Relaxed structures: Zn0.9375Mg0.0625S0.1875Se0.8125/Al0.9375Ga0.0625As0.9375Sb0.0625 on GaAs(110)

Each layer is strained to the substrate's lattice, and an alloy is one quasirandom cell.

Bulk Zn0.9375Mg0.0625S0.1875Se0.8125, strained in its (110) plane (1 Mg, 3 S, 13 Se and 15 Zn atoms), relaxed in r2SCAN+rVV10:
32
Lattice="7.9917 0 0 0 11.302 0 0 0 7.8956" pbc="T T T"
Zn 7.982 0.047 1.048
Se 1.97 4.26 1.01
Se 6.018 4.259 1.011
Zn 4.002 5.648 0.997
Se 1.974 9.898 1.006
Se 6.008 9.892 1.004
Zn 3.994 11.295 1.003
Zn 7.981 5.707 1.052
Se 3.999 1.459 2.937
Zn 1.921 8.404 2.948
S 7.98 1.4 2.973
Zn 1.918 2.771 2.96
Zn 6.065 2.779 2.953
Se 4.006 7.095 2.966
S 7.981 7.067 2.961
Zn 6.073 8.452 3.001
Se 1.972 4.247 4.915
Se 6.012 4.247 4.914
Zn 3.992 5.637 4.923
Zn 7.988 5.699 4.873
S 6.092 9.832 4.907
Se 1.929 9.851 4.91
Mg 4.08 11.209 4.933
Zn 7.943 11.292 4.87
Se 7.981 1.397 6.894
Se 4.001 1.456 6.946
Zn 1.972 2.837 6.914
Zn 6.015 2.851 6.921
Se 4.008 7.09 6.9
Se 7.98 7.062 6.91
Zn 1.973 8.472 6.915
Zn 6.023 8.522 6.856

A superlattice of the two layers (30 Al, 30 As, 2 Ga, 2 Mg, 6 S, 2 Sb, 26 Se and 30 Zn atoms), relaxed in r2SCAN:
128
Lattice="7.9917 0 0 0 11.302 0 0 0 31.9851" pbc="T T T"
Zn 3.991 0 0.868
Zn 7.984 0.062 0.945
Zn 3.986 5.634 0.932
Se 1.972 4.195 1.037
Se 6.014 4.195 0.982
Zn 0.004 5.702 0.975
Se 1.975 9.84 0.983
Se 6.008 9.837 1.066
Se 4.003 1.349 2.91
Zn 6.065 2.678 2.931
Zn 1.919 8.303 2.937
S 7.975 1.295 2.973
Zn 1.919 2.646 2.956
Se 4.009 7.001 2.973
S 7.978 6.971 2.968
Zn 6.074 8.356 3.05
Se 1.97 4.145 4.898
Se 6.006 4.15 4.892
Zn 3.984 5.54 4.924
Zn 7.985 5.596 4.873
S 6.085 9.745 4.935
Se 1.93 9.757 4.893
Mg 4.074 11.119 4.918
Zn 7.943 11.194 4.876
Se 7.981 1.305 6.895
Se 3.998 1.357 6.938
Zn 1.974 2.746 6.901
Zn 6.011 2.756 6.905
Se 4.006 6.988 6.905
Se 7.981 6.963 6.91
Zn 1.975 8.375 6.904
Zn 6.02 8.418 6.872
Se 1.972 4.16 8.898
Se 6.016 4.157 8.902
Zn 4.001 5.551 8.899
Zn 7.981 5.604 8.945
Se 1.97 9.799 8.897
Se 6.002 9.799 8.898
Zn 3.987 11.203 8.9
Zn 7.977 11.252 8.942
Se 3.997 1.356 10.848
Zn 1.921 2.675 10.849
Zn 1.92 8.309 10.845
S 7.98 1.306 10.87
Zn 6.062 2.686 10.856
Se 4.006 6.995 10.873
S 7.98 6.968 10.859
Zn 6.073 8.354 10.885
Se 1.968 4.144 12.805
Se 6.009 4.144 12.825
Zn 3.986 5.528 12.825
Zn 7.984 5.593 12.768
Se 1.932 9.747 12.816
S 6.091 9.746 12.771
Mg 4.075 11.109 12.847
Zn 7.951 11.187 12.761
Se 7.979 1.338 14.784
Se 4.011 7.036 14.794
Se 7.981 7.014 14.799
Zn 6.021 8.54 14.788
Se 4.003 1.39 14.864
Zn 1.973 2.826 14.882
Zn 6.014 2.856 14.926
Zn 1.979 8.481 14.919
As 5.99 9.946 16.748
As 1.999 4.3 16.776
As 5.996 4.305 16.839
Al 0.009 5.672 16.843
Al 3.991 5.679 16.832
As 2.003 9.949 16.834
Al 3.998 0.041 16.888
Al 7.991 0.026 16.856
Al 5.995 8.482 18.694
As 0.02 1.534 18.799
As 3.98 1.537 18.827
Al 2.001 2.967 18.808
As 0.026 7.122 18.807
As 3.973 7.12 18.804
Al 2 8.577 18.847
Al 5.995 2.931 18.854
Al 0.098 0.181 20.845
Ga 3.998 5.738 20.85
Sb 5.996 9.965 20.83
Al 3.902 0.179 20.861
As 1.994 4.323 20.859
As 6.001 4.322 20.873
Al 0.001 5.748 20.852
As 2 9.97 20.872
As 0.016 1.525 22.89
As 3.984 1.528 22.898
Al 2 2.946 22.896
Al 5.996 2.926 22.89
As 0.022 7.122 22.89
As 3.979 7.123 22.89
Al 1.999 8.571 22.891
Al 5.997 8.491 22.969
Al 0.008 0.095 24.896
Al 3.992 0.093 24.893
As 1.998 4.323 24.905
As 5.998 4.324 24.906
Al 0.016 5.724 24.898
Al 3.984 5.718 24.894
As 2 9.973 24.906
As 5.996 9.978 24.906
Al 5.996 8.493 26.846
As 0.016 1.522 26.901
As 3.983 1.526 26.887
Al 2 2.944 26.913
Al 5.995 2.923 26.922
As 0.021 7.121 26.906
As 3.979 7.124 26.896
Al 1.999 8.57 26.921
Al 0.097 0.18 28.948
Al 3.898 0.191 28.93
As 5.996 4.325 28.942
Al 7.991 5.748 28.945
Ga 3.998 5.751 28.94
As 2.001 9.97 28.947
As 1.996 4.328 28.95
Sb 5.989 9.972 28.987
Al 5.996 2.869 30.911
Al 1.992 8.511 30.922
As 0.018 1.507 30.992
As 3.975 1.511 30.97
Al 1.993 2.911 30.953
As 0.023 7.085 30.993
As 3.97 7.082 30.996
Al 5.996 8.418 31.068
